Relaxed structures from a DFT study of Mo(cyclo[C(CHCH3)CHCHCHCHCH])(PhEt) adsorbed on Mo(110)

They can include metastable forms and reference structures, such as a clean host or a free molecule. Learned potentials proposed many of the starting structures, and made any amorphous part.

A slab (C16H19Mo101), relaxed in rev-vdW-DF2 with the first 50 atoms held:
136
Lattice="13.6343 0 0 -4.5448 12.8545 0 0 0 27.5" pbc="T T F"
Mo 0 0 6
Mo 2.727 0 6
Mo 5.454 0 6
Mo 8.181 0 6
Mo 10.907 0 6
Mo -0.909 2.571 6
Mo 1.818 2.571 6
Mo 4.545 2.571 6
Mo 7.272 2.571 6
Mo 9.998 2.571 6
Mo -1.818 5.142 6
Mo 0.909 5.142 6
Mo 3.636 5.142 6
Mo 6.363 5.142 6
Mo 9.089 5.142 6
Mo -2.727 7.713 6
Mo 0 7.713 6
Mo 2.727 7.713 6
Mo 5.454 7.713 6
Mo 8.181 7.713 6
Mo -3.636 10.284 6
Mo -0.909 10.284 6
Mo 1.818 10.284 6
Mo 4.545 10.284 6
Mo 7.272 10.284 6
Mo 0.909 1.286 8.226
Mo 3.636 1.286 8.226
Mo 6.363 1.286 8.226
Mo 9.089 1.286 8.226
Mo 11.816 1.286 8.226
Mo 0 3.856 8.226
Mo 2.727 3.856 8.226
Mo 5.454 3.856 8.226
Mo 8.181 3.856 8.226
Mo 10.907 3.856 8.226
Mo -0.909 6.427 8.226
Mo 1.818 6.427 8.226
Mo 4.545 6.427 8.226
Mo 7.272 6.427 8.226
Mo 9.999 6.427 8.226
Mo -1.818 8.998 8.226
Mo 0.909 8.998 8.226
Mo 3.636 8.998 8.226
Mo 6.363 8.998 8.226
Mo 9.089 8.998 8.226
Mo -2.727 11.569 8.226
Mo 0 11.569 8.226
Mo 2.727 11.569 8.226
Mo 5.454 11.569 8.226
Mo 8.181 11.569 8.226
Mo 2.744 0.023 10.432
Mo 0.901 5.15 10.445
Mo 3.617 5.125 10.415
Mo 6.323 5.12 10.435
Mo 10.881 7.703 10.438
Mo -3.601 10.287 10.43
Mo -0.897 10.316 10.444
Mo 1.805 2.569 10.45
Mo 4.544 2.56 10.46
Mo 7.279 2.556 10.46
Mo 10.004 2.578 10.454
Mo 12.719 2.576 10.451
Mo 9.061 5.136 10.462
Mo 11.803 5.159 10.47
Mo -0.009 7.714 10.463
Mo 2.74 7.71 10.462
Mo 5.472 7.707 10.463
Mo 8.163 7.708 10.489
Mo 1.818 10.271 10.455
Mo 4.559 10.266 10.462
Mo 7.306 10.279 10.481
Mo -4.538 12.845 10.47
Mo 3.64 12.844 10.451
Mo 6.362 12.848 10.454
Mo 0.927 12.851 10.463
Mo 0.912 1.317 12.607
Mo 3.634 1.324 12.561
Mo 6.376 1.26 12.601
Mo 9.092 1.281 12.605
Mo 11.828 1.297 12.597
Mo -0.015 3.839 12.581
Mo 5.449 3.819 12.559
Mo 8.195 3.798 12.598
Mo 10.906 3.841 12.595
Mo 2.706 3.86 12.573
Mo 1.833 6.416 12.563
Mo -1.726 8.955 12.599
Mo 0.957 8.979 12.612
Mo 3.623 9.03 12.618
Mo 0.006 11.576 12.603
Mo 2.742 11.565 12.606
Mo 5.454 11.601 12.585
Mo 8.153 11.64 12.614
Mo 7.235 6.29 12.676
Mo -0.893 6.405 12.683
Mo 4.519 6.399 12.673
Mo 9.978 6.454 12.682
Mo 6.372 8.972 12.749
Mo 9.158 9.142 12.681
Mo -2.693 11.666 12.67
C -2.146 7.337 14.484
Mo 8.014 7.755 14.514
C 4.889 8.177 14.524
H -0.256 6.061 14.615
H 10.461 6.835 14.671
C -2.365 8.79 14.715
C 9.691 10.747 14.672
C -1.485 11.136 14.731
C 4.934 6.714 14.782
H 3.901 8.661 14.775
C 9.864 9.275 14.819
C -1.246 9.687 14.756
C -2.823 11.641 14.888
H 8.717 11.145 15.017
C 6.043 8.944 15.119
H -0.276 9.339 15.136
H -0.672 11.783 15.093
H 6.45 5.176 15.238
C 6.32 6.264 15.176
C -1.066 6.59 15.242
H 5.926 10.036 15.16
H -2.992 12.626 15.325
H 4.12 6.323 15.415
H -1.488 5.772 15.842
H 9.361 8.886 15.757
H -0.473 7.262 15.88
C 6.896 6.982 16.32
C 6.725 8.378 16.275
H 8.201 5.461 17.059
H 7.094 9.031 17.071
C 7.546 6.252 17.463
H 5.868 4.907 17.838
H 8.187 6.945 18.034
C 6.5 5.615 18.392
H 5.846 6.384 18.828
H 6.987 5.069 19.212

A slab (C16H19Mo101), relaxed in rev-vdW-DF2 with the first 50 atoms held:
136
Lattice="13.6343 0 0 -4.5448 12.8545 0 0 0 27.5" pbc="T T F"
Mo 0 0 6
Mo 2.727 0 6
Mo 5.454 0 6
Mo 8.181 0 6
Mo 10.907 0 6
Mo -0.909 2.571 6
Mo 1.818 2.571 6
Mo 4.545 2.571 6
Mo 7.272 2.571 6
Mo 9.998 2.571 6
Mo -1.818 5.142 6
Mo 0.909 5.142 6
Mo 3.636 5.142 6
Mo 6.363 5.142 6
Mo 9.089 5.142 6
Mo -2.727 7.713 6
Mo 0 7.713 6
Mo 2.727 7.713 6
Mo 5.454 7.713 6
Mo 8.181 7.713 6
Mo -3.636 10.284 6
Mo -0.909 10.284 6
Mo 1.818 10.284 6
Mo 4.545 10.284 6
Mo 7.272 10.284 6
Mo 0.909 1.286 8.226
Mo 3.636 1.286 8.226
Mo 6.363 1.286 8.226
Mo 9.089 1.286 8.226
Mo 11.816 1.286 8.226
Mo 0 3.856 8.226
Mo 2.727 3.856 8.226
Mo 5.454 3.856 8.226
Mo 8.181 3.856 8.226
Mo 10.907 3.856 8.226
Mo -0.909 6.427 8.226
Mo 1.818 6.427 8.226
Mo 4.545 6.427 8.226
Mo 7.272 6.427 8.226
Mo 9.999 6.427 8.226
Mo -1.818 8.998 8.226
Mo 0.909 8.998 8.226
Mo 3.636 8.998 8.226
Mo 6.363 8.998 8.226
Mo 9.089 8.998 8.226
Mo -2.727 11.569 8.226
Mo 0 11.569 8.226
Mo 2.727 11.569 8.226
Mo 5.454 11.569 8.226
Mo 8.181 11.569 8.226
Mo 8.185 0.001 10.45
Mo 4.525 2.544 10.436
Mo 3.624 5.111 10.45
Mo 6.327 5.127 10.421
Mo 5.475 7.722 10.44
Mo -3.6 10.315 10.434
Mo -0.897 10.304 10.423
Mo 1.83 10.275 10.448
Mo 0.001 0.008 10.474
Mo 2.727 0.013 10.464
Mo 5.466 0.003 10.453
Mo -0.913 2.578 10.456
Mo 1.801 2.574 10.466
Mo 7.269 2.583 10.472
Mo 10 2.576 10.455
Mo 11.81 5.147 10.464
Mo 0.907 5.154 10.459
Mo 9.071 5.151 10.491
Mo -0.011 7.719 10.456
Mo 2.739 7.715 10.462
Mo 8.197 7.71 10.454
Mo 10.898 7.725 10.459
Mo 4.552 10.271 10.466
Mo 7.289 10.285 10.456
Mo 6.359 12.85 10.455
Mo 3.623 1.243 12.563
Mo 0.899 1.298 12.607
Mo 6.364 1.262 12.603
Mo 9.077 1.287 12.598
Mo 11.81 1.301 12.609
Mo 2.722 3.847 12.601
Mo 8.217 3.815 12.638
Mo 10.923 3.828 12.607
Mo -0.007 3.856 12.614
Mo 7.197 6.316 12.649
Mo -0.878 6.41 12.605
Mo 1.772 6.451 12.605
Mo 4.446 6.466 12.615
Mo 0.904 9.009 12.572
Mo 6.377 8.964 12.63
Mo 9.091 9.071 12.634
Mo -2.729 11.565 12.62
Mo 0.045 11.566 12.565
Mo 2.75 11.586 12.581
Mo 5.452 11.592 12.59
Mo 8.14 11.621 12.589
Mo 5.431 3.765 12.673
Mo 10.042 6.445 12.725
Mo -1.792 9.006 12.657
Mo 3.641 9.014 12.7
Mo 8.557 7.532 14.496
C 4.935 8.105 14.523
C 6.72 4.67 14.634
H 3.009 9.333 14.638
C -2.913 9.864 14.597
C 5.169 6.651 14.734
H 5.935 8.628 14.69
C 4.264 4.31 14.763
C 4.049 5.759 14.794
C 6.572 6.15 14.8
C -2.091 8.688 14.845
C 5.595 3.788 14.889
H -2.479 10.853 14.884
H 7.694 4.263 14.975
C 9.281 9.687 15.009
H 8.67 10.604 14.972
H 3.443 3.674 15.127
H 3.084 6.119 15.169
H 5.766 2.806 15.331
C 10.767 7.493 15.327
C 3.835 8.831 15.27
H -1.118 8.852 15.331
H -2.294 6.562 15.419
H 7.111 6.52 15.732
H 3.257 8.154 15.916
H 4.234 9.667 15.862
C 9.004 8.902 16.226
C 9.8 7.743 16.381
H 7.155 9.845 16.745
H 9.652 7.058 17.222
C 8.037 9.418 17.255
H 9.017 11.347 17.546
H 7.677 8.578 17.874
C 8.673 10.493 18.149
H 9.542 10.089 18.688
H 7.951 10.869 18.888

A slab (C16H19Mo101), relaxed in rev-vdW-DF2 with the first 50 atoms held:
136
Lattice="13.6343 0 0 -4.5448 12.8545 0 0 0 27.5" pbc="T T F"
Mo 0 0 6
Mo 2.727 0 6
Mo 5.454 0 6
Mo 8.181 0 6
Mo 10.907 0 6
Mo -0.909 2.571 6
Mo 1.818 2.571 6
Mo 4.545 2.571 6
Mo 7.272 2.571 6
Mo 9.998 2.571 6
Mo -1.818 5.142 6
Mo 0.909 5.142 6
Mo 3.636 5.142 6
Mo 6.363 5.142 6
Mo 9.089 5.142 6
Mo -2.727 7.713 6
Mo 0 7.713 6
Mo 2.727 7.713 6
Mo 5.454 7.713 6
Mo 8.181 7.713 6
Mo -3.636 10.284 6
Mo -0.909 10.284 6
Mo 1.818 10.284 6
Mo 4.545 10.284 6
Mo 7.272 10.284 6
Mo 0.909 1.286 8.226
Mo 3.636 1.286 8.226
Mo 6.363 1.286 8.226
Mo 9.089 1.286 8.226
Mo 11.816 1.286 8.226
Mo 0 3.856 8.226
Mo 2.727 3.856 8.226
Mo 5.454 3.856 8.226
Mo 8.181 3.856 8.226
Mo 10.907 3.856 8.226
Mo -0.909 6.427 8.226
Mo 1.818 6.427 8.226
Mo 4.545 6.427 8.226
Mo 7.272 6.427 8.226
Mo 9.999 6.427 8.226
Mo -1.818 8.998 8.226
Mo 0.909 8.998 8.226
Mo 3.636 8.998 8.226
Mo 6.363 8.998 8.226
Mo 9.089 8.998 8.226
Mo -2.727 11.569 8.226
Mo 0 11.569 8.226
Mo 2.727 11.569 8.226
Mo 5.454 11.569 8.226
Mo 8.181 11.569 8.226
Mo 4.532 2.568 10.447
Mo 6.368 5.116 10.43
Mo 0.009 7.71 10.449
Mo 8.226 7.735 10.444
Mo 4.54 10.264 10.412
Mo 3.637 12.813 10.428
Mo 5.445 0 10.453
Mo 10.897 0.014 10.457
Mo 13.615 0.012 10.456
Mo -0.915 2.594 10.452
Mo 1.817 2.573 10.454
Mo 7.289 2.552 10.467
Mo 9.993 2.567 10.48
Mo 0.91 5.139 10.457
Mo 3.635 5.146 10.468
Mo 9.081 5.147 10.489
Mo 11.802 5.169 10.451
Mo -2.728 7.719 10.452
Mo 2.729 7.704 10.457
Mo 5.465 7.704 10.459
Mo -3.641 10.296 10.461
Mo -0.911 10.279 10.461
Mo 1.81 10.274 10.458
Mo 7.268 10.295 10.464
Mo -1.822 12.851 10.457
Mo 6.312 1.229 12.565
Mo 0.938 1.312 12.569
Mo 3.627 1.291 12.599
Mo 5.455 3.847 12.586
Mo 0.034 3.872 12.588
Mo 2.737 3.874 12.601
Mo 10.978 3.922 12.612
Mo -0.88 6.434 12.572
Mo 1.831 6.434 12.624
Mo 4.519 6.459 12.641
Mo 7.195 6.517 12.589
Mo -1.775 9.004 12.565
Mo 0.913 8.989 12.599
Mo 3.636 8.991 12.585
Mo 6.326 9.037 12.57
Mo 2.705 11.546 12.56
Mo -2.716 11.602 12.583
Mo -0.019 11.566 12.605
Mo 8.203 11.618 12.588
Mo 8.997 1.207 12.682
Mo 11.803 1.317 12.699
Mo 9.12 9.027 12.65
Mo 5.447 11.563 12.697
Mo 8.16 3.831 12.752
Mo 9.969 6.465 12.771
Mo 9.856 2.522 14.536
C 6.97 12.573 14.519
C 6.76 4.407 14.58
C 6.263 5.809 14.586
H 8.53 9.679 14.553
C 8.63 6.622 14.803
C 7.198 6.895 14.78
C 9.605 7.698 14.793
H 7.786 11.874 14.836
C 5.592 12.114 14.813
H 12.838 1.463 14.918
C 11.785 1.136 14.996
H 6.049 3.656 14.975
C 8.164 4.148 14.966
C 9.101 5.266 14.954
H 5.232 5.972 14.958
H 10.594 7.414 15.176
H 6.833 7.838 15.197
C 9.268 0.366 15.321
C 9.178 9.063 15.274
H 8.206 0.118 15.418
H 5.513 11.175 15.389
H 10.049 5.139 15.489
H 10.036 9.696 15.528
H 8.296 3.394 15.791
H 8.503 8.987 16.147
C 11.146 1.615 16.212
C 9.813 1.197 16.384
H -1.109 3.184 16.663
C 11.92 2.436 17.205
H 9.231 1.488 17.264
H -0.07 1.02 17.435
H 11.218 2.992 17.85
C 12.845 1.563 18.066
H 12.266 0.822 18.637
H -0.219 2.179 18.776

A slab (C16H19Mo101), relaxed in rev-vdW-DF2 with the first 50 atoms held:
136
Lattice="13.6343 0 0 -4.5448 12.8545 0 0 0 27.5" pbc="T T F"
Mo 0 0 6
Mo 2.727 0 6
Mo 5.454 0 6
Mo 8.181 0 6
Mo 10.907 0 6
Mo -0.909 2.571 6
Mo 1.818 2.571 6
Mo 4.545 2.571 6
Mo 7.272 2.571 6
Mo 9.998 2.571 6
Mo -1.818 5.142 6
Mo 0.909 5.142 6
Mo 3.636 5.142 6
Mo 6.363 5.142 6
Mo 9.089 5.142 6
Mo -2.727 7.713 6
Mo 0 7.713 6
Mo 2.727 7.713 6
Mo 5.454 7.713 6
Mo 8.181 7.713 6
Mo -3.636 10.284 6
Mo -0.909 10.284 6
Mo 1.818 10.284 6
Mo 4.545 10.284 6
Mo 7.272 10.284 6
Mo 0.909 1.286 8.226
Mo 3.636 1.286 8.226
Mo 6.363 1.286 8.226
Mo 9.089 1.286 8.226
Mo 11.816 1.286 8.226
Mo 0 3.856 8.226
Mo 2.727 3.856 8.226
Mo 5.454 3.856 8.226
Mo 8.181 3.856 8.226
Mo 10.907 3.856 8.226
Mo -0.909 6.427 8.226
Mo 1.818 6.427 8.226
Mo 4.545 6.427 8.226
Mo 7.272 6.427 8.226
Mo 9.999 6.427 8.226
Mo -1.818 8.998 8.226
Mo 0.909 8.998 8.226
Mo 3.636 8.998 8.226
Mo 6.363 8.998 8.226
Mo 9.089 8.998 8.226
Mo -2.727 11.569 8.226
Mo 0 11.569 8.226
Mo 2.727 11.569 8.226
Mo 5.454 11.569 8.226
Mo 8.181 11.569 8.226
Mo 4.542 2.544 10.437
Mo -1.783 5.147 10.438
Mo 6.374 5.137 10.435
Mo 0.929 5.156 10.416
Mo 8.185 7.725 10.441
Mo 0.909 12.844 10.438
Mo 3.612 12.853 10.442
Mo 2.721 0.005 10.457
Mo 13.617 0.018 10.461
Mo 1.798 2.578 10.453
Mo 7.275 2.58 10.462
Mo 9.997 2.576 10.509
Mo 12.706 2.569 10.46
Mo 3.651 5.134 10.462
Mo 9.105 5.14 10.473
Mo -0.001 7.723 10.457
Mo 2.738 7.71 10.46
Mo 5.452 7.701 10.468
Mo 10.9 7.718 10.454
Mo -3.636 10.29 10.457
Mo -0.911 10.29 10.463
Mo 1.82 10.275 10.463
Mo 4.547 10.277 10.455
Mo 7.269 10.286 10.454
Mo 6.332 12.851 10.457
Mo 3.593 1.284 12.542
Mo 0.908 1.255 12.618
Mo 2.687 3.856 12.552
Mo 5.519 3.887 12.639
Mo 1.82 6.424 12.573
Mo 7.255 6.45 12.599
Mo -0.893 6.467 12.552
Mo 9.988 6.474 12.576
Mo -1.819 9.017 12.61
Mo 0.915 8.993 12.597
Mo 3.648 8.962 12.609
Mo 6.346 8.999 12.593
Mo 9.092 9.005 12.592
Mo 2.728 11.527 12.573
Mo 5.436 11.535 12.596
Mo 8.169 11.548 12.571
Mo -2.741 11.569 12.6
Mo -0.013 11.557 12.578
Mo 9.045 1.201 12.678
Mo 6.346 1.276 12.678
Mo 11.792 1.286 12.723
Mo 0.003 3.861 12.661
Mo 10.934 3.968 12.686
Mo 4.541 6.381 12.657
Mo 8.241 3.858 12.759
C -0.416 2.12 14.483
C 5.909 5.292 14.496
Mo 9.962 2.599 14.623
C 6.598 3.947 14.596
H 6.751 6.057 14.604
C 5.792 2.714 14.66
H 0.543 1.625 14.803
C -0.473 3.581 14.751
C 6.454 1.442 14.937
H 12.073 0.28 15.011
C 12.004 1.38 15.032
H 4.751 2.789 14.993
H 5.803 0.61 15.225
C 7.981 3.886 15.195
C 11.78 4.007 15.181
H 11.639 5.095 15.242
H 4.321 6.571 15.337
H 0.34 3.981 15.38
C 7.728 1.475 15.616
H 8.309 4.849 15.602
C 4.889 5.653 15.583
H 4.153 4.847 15.714
C 8.277 2.717 16.013
H 8.036 0.566 16.14
C 11.412 1.895 16.256
C 11.294 3.288 16.363
H 5.394 5.836 16.549
H 8.725 2.821 17.002
H 11.086 1.218 17.051
H 10.153 4.82 17.337
C 10.866 4.018 17.603
H -1.04 5.352 17.673
H 10.343 3.33 18.288
C -1.564 4.639 18.326
H -0.845 3.861 18.623
H 11.749 5.176 19.23

A slab (C16H19Mo101), relaxed in rev-vdW-DF2 with the first 50 atoms held:
136
Lattice="13.6343 0 0 -4.5448 12.8545 0 0 0 27.5" pbc="T T F"
Mo 0 0 6
Mo 2.727 0 6
Mo 5.454 0 6
Mo 8.181 0 6
Mo 10.907 0 6
Mo -0.909 2.571 6
Mo 1.818 2.571 6
Mo 4.545 2.571 6
Mo 7.272 2.571 6
Mo 9.998 2.571 6
Mo -1.818 5.142 6
Mo 0.909 5.142 6
Mo 3.636 5.142 6
Mo 6.363 5.142 6
Mo 9.089 5.142 6
Mo -2.727 7.713 6
Mo 0 7.713 6
Mo 2.727 7.713 6
Mo 5.454 7.713 6
Mo 8.181 7.713 6
Mo -3.636 10.284 6
Mo -0.909 10.284 6
Mo 1.818 10.284 6
Mo 4.545 10.284 6
Mo 7.272 10.284 6
Mo 0.909 1.286 8.226
Mo 3.636 1.286 8.226
Mo 6.363 1.286 8.226
Mo 9.089 1.286 8.226
Mo 11.816 1.286 8.226
Mo 0 3.856 8.226
Mo 2.727 3.856 8.226
Mo 5.454 3.856 8.226
Mo 8.181 3.856 8.226
Mo 10.907 3.856 8.226
Mo -0.909 6.427 8.226
Mo 1.818 6.427 8.226
Mo 4.545 6.427 8.226
Mo 7.272 6.427 8.226
Mo 9.999 6.427 8.226
Mo -1.818 8.998 8.226
Mo 0.909 8.998 8.226
Mo 3.636 8.998 8.226
Mo 6.363 8.998 8.226
Mo 9.089 8.998 8.226
Mo -2.727 11.569 8.226
Mo 0 11.569 8.226
Mo 2.727 11.569 8.226
Mo 5.454 11.569 8.226
Mo 8.181 11.569 8.226
Mo 4.53 2.555 10.43
Mo 7.25 2.55 10.433
Mo -1.804 5.153 10.427
Mo 8.202 7.727 10.433
Mo 4.544 10.286 10.45
Mo 3.63 12.847 10.442
Mo 10.895 0.013 10.469
Mo 13.613 0.01 10.471
Mo 1.814 2.573 10.461
Mo 9.984 2.578 10.468
Mo 12.713 2.572 10.46
Mo 0.912 5.139 10.452
Mo 3.64 5.132 10.453
Mo 6.362 5.147 10.463
Mo 9.095 5.162 10.451
Mo -2.713 7.719 10.454
Mo 0.01 7.717 10.451
Mo 2.75 7.695 10.47
Mo 5.473 7.698 10.472
Mo -0.911 10.282 10.464
Mo 1.815 10.278 10.454
Mo 7.262 10.284 10.462
Mo 9.994 10.288 10.467
Mo -1.826 12.849 10.463
Mo 0.905 12.847 10.466
Mo 0.888 1.285 12.584
Mo 3.62 1.266 12.575
Mo 6.342 1.251 12.583
Mo 9.029 1.261 12.646
Mo 2.706 3.846 12.584
Mo 5.427 3.836 12.608
Mo 0.017 3.869 12.584
Mo 10.942 3.93 12.62
Mo -0.893 6.44 12.582
Mo 1.824 6.423 12.598
Mo 10.046 6.411 12.598
Mo 7.328 6.5 12.649
Mo -1.794 9.007 12.586
Mo 0.918 8.999 12.604
Mo 3.63 8.996 12.591
Mo 6.319 9.029 12.586
Mo 9.087 9.03 12.597
Mo -0.017 11.549 12.608
Mo -2.727 11.576 12.607
Mo 2.722 11.564 12.587
Mo 5.439 11.559 12.591
Mo 8.158 11.585 12.584
Mo 11.739 1.334 12.697
Mo 8.169 3.824 12.678
Mo 4.547 6.399 12.783
C 8.772 6.769 14.612
Mo 9.613 2.952 14.72
H 12.168 0.974 14.809
C 6.195 3.888 14.833
C 7.542 4.521 14.768
C 7.525 6.026 14.799
H 9.643 6.072 14.759
H 8.604 9.007 14.778
C 4.998 4.661 14.912
C 6.294 6.76 14.885
C 5.003 6.109 14.965
H 6.153 2.868 15.225
H 4.092 4.148 15.247
H 6.339 7.811 15.19
C 11.392 1.609 15.307
H -0.99 3.401 15.322
C 8.981 8.096 15.327
H 4.188 6.612 15.493
H 10.046 8.264 15.534
H 5.403 12.828 15.502
H 8.183 4.155 15.639
C 11.708 2.957 15.672
C 10.184 1.001 15.781
H -1.937 5.608 16.116
H 8.424 8.144 16.28
C 10.863 3.692 16.554
C 9.352 1.723 16.681
H 8.432 1.27 17.049
C 11.248 5.085 16.978
C 9.713 3.037 17.08
H 10.342 5.648 17.26
H 9.047 3.595 17.742
H -0.473 4.537 17.873
C -1.393 5.073 18.149
H -1.117 6.098 18.433
H 11.81 4.575 19.03

A slab (C16H19Mo101), relaxed in rev-vdW-DF2 with the first 50 atoms held:
136
Lattice="13.6343 0 0 -4.5448 12.8545 0 0 0 27.5" pbc="T T F"
Mo 0 0 6
Mo 2.727 0 6
Mo 5.454 0 6
Mo 8.181 0 6
Mo 10.907 0 6
Mo -0.909 2.571 6
Mo 1.818 2.571 6
Mo 4.545 2.571 6
Mo 7.272 2.571 6
Mo 9.998 2.571 6
Mo -1.818 5.142 6
Mo 0.909 5.142 6
Mo 3.636 5.142 6
Mo 6.363 5.142 6
Mo 9.089 5.142 6
Mo -2.727 7.713 6
Mo 0 7.713 6
Mo 2.727 7.713 6
Mo 5.454 7.713 6
Mo 8.181 7.713 6
Mo -3.636 10.284 6
Mo -0.909 10.284 6
Mo 1.818 10.284 6
Mo 4.545 10.284 6
Mo 7.272 10.284 6
Mo 0.909 1.286 8.226
Mo 3.636 1.286 8.226
Mo 6.363 1.286 8.226
Mo 9.089 1.286 8.226
Mo 11.816 1.286 8.226
Mo 0 3.856 8.226
Mo 2.727 3.856 8.226
Mo 5.454 3.856 8.226
Mo 8.181 3.856 8.226
Mo 10.907 3.856 8.226
Mo -0.909 6.427 8.226
Mo 1.818 6.427 8.226
Mo 4.545 6.427 8.226
Mo 7.272 6.427 8.226
Mo 9.999 6.427 8.226
Mo -1.818 8.998 8.226
Mo 0.909 8.998 8.226
Mo 3.636 8.998 8.226
Mo 6.363 8.998 8.226
Mo 9.089 8.998 8.226
Mo -2.727 11.569 8.226
Mo 0 11.569 8.226
Mo 2.727 11.569 8.226
Mo 5.454 11.569 8.226
Mo 8.181 11.569 8.226
Mo 5.442 0.002 10.448
Mo -0.891 2.58 10.424
Mo 7.279 2.569 10.445
Mo 3.633 5.147 10.447
Mo 9.099 5.141 10.447
Mo 5.458 7.7 10.442
Mo 4.548 10.247 10.421
Mo -3.63 10.309 10.435
Mo 2.728 0 10.477
Mo 8.175 0.007 10.467
Mo 10.902 0.006 10.455
Mo 13.624 0.01 10.47
Mo 1.826 2.559 10.46
Mo 4.553 2.558 10.476
Mo 10.008 2.582 10.465
Mo -1.816 5.135 10.457
Mo 0.91 5.148 10.453
Mo 6.376 5.128 10.463
Mo 0.001 7.707 10.456
Mo 2.716 7.71 10.453
Mo 8.159 7.712 10.466
Mo 10.894 7.723 10.469
Mo -0.896 10.281 10.464
Mo 1.826 10.286 10.45
Mo 7.28 10.29 10.482
Mo 0.916 1.277 12.586
Mo 0 3.839 12.579
Mo 2.725 3.875 12.573
Mo 5.41 3.921 12.583
Mo 10.93 3.862 12.598
Mo -0.883 6.426 12.602
Mo 1.806 6.423 12.61
Mo 4.528 6.429 12.569
Mo 7.321 6.439 12.59
Mo 10.059 6.408 12.567
Mo -1.772 8.982 12.589
Mo 0.91 8.979 12.611
Mo 3.6 8.977 12.564
Mo 0.004 11.538 12.585
Mo 2.73 11.519 12.569
Mo 5.434 11.526 12.619
Mo -2.704 11.556 12.578
Mo 3.661 1.3 12.703
Mo 6.356 1.273 12.696
Mo 9.102 1.308 12.726
Mo 11.848 1.283 12.667
Mo 8.179 3.844 12.697
Mo 6.327 8.985 12.727
Mo 9.141 9.005 12.723
Mo 8.213 11.502 12.737
Mo 10.882 0.033 14.468
H 3.01 1.943 14.52
C 6.507 2.995 14.623
C 7.68 8.134 14.627
C 5.05 0.897 14.725
C 7.557 0.757 14.786
C 6.358 1.56 14.847
C 8.973 2.832 14.824
H 5.611 3.621 14.843
C 8.96 8.847 14.848
C 8.867 10.322 14.761
C 8.904 1.359 14.902
C 7.787 3.642 14.881
H 7.721 7.049 14.867
C 6.421 8.77 14.948
C 6.35 10.19 14.923
C 7.58 11.033 14.953
H 0.571 12.692 15.013
H 2.926 12.563 15.102
H 9.906 3.277 15.189
H 9.738 10.837 15.185
C 3.807 1.557 15.269
H 5.588 8.174 15.32
H 7.81 4.603 15.398
H 5.436 10.61 15.364
H 10.119 7.162 15.497
H -2.68 8.707 15.634
H 9.536 0.936 15.76
H 4.023 2.475 15.835
C 9.973 8.223 15.785
H 7.648 11.744 15.836
H 3.237 0.859 15.897
C 9.552 8.314 17.257
H 8.589 7.807 17.426
H 9.436 9.364 17.567
H 10.303 7.847 17.912
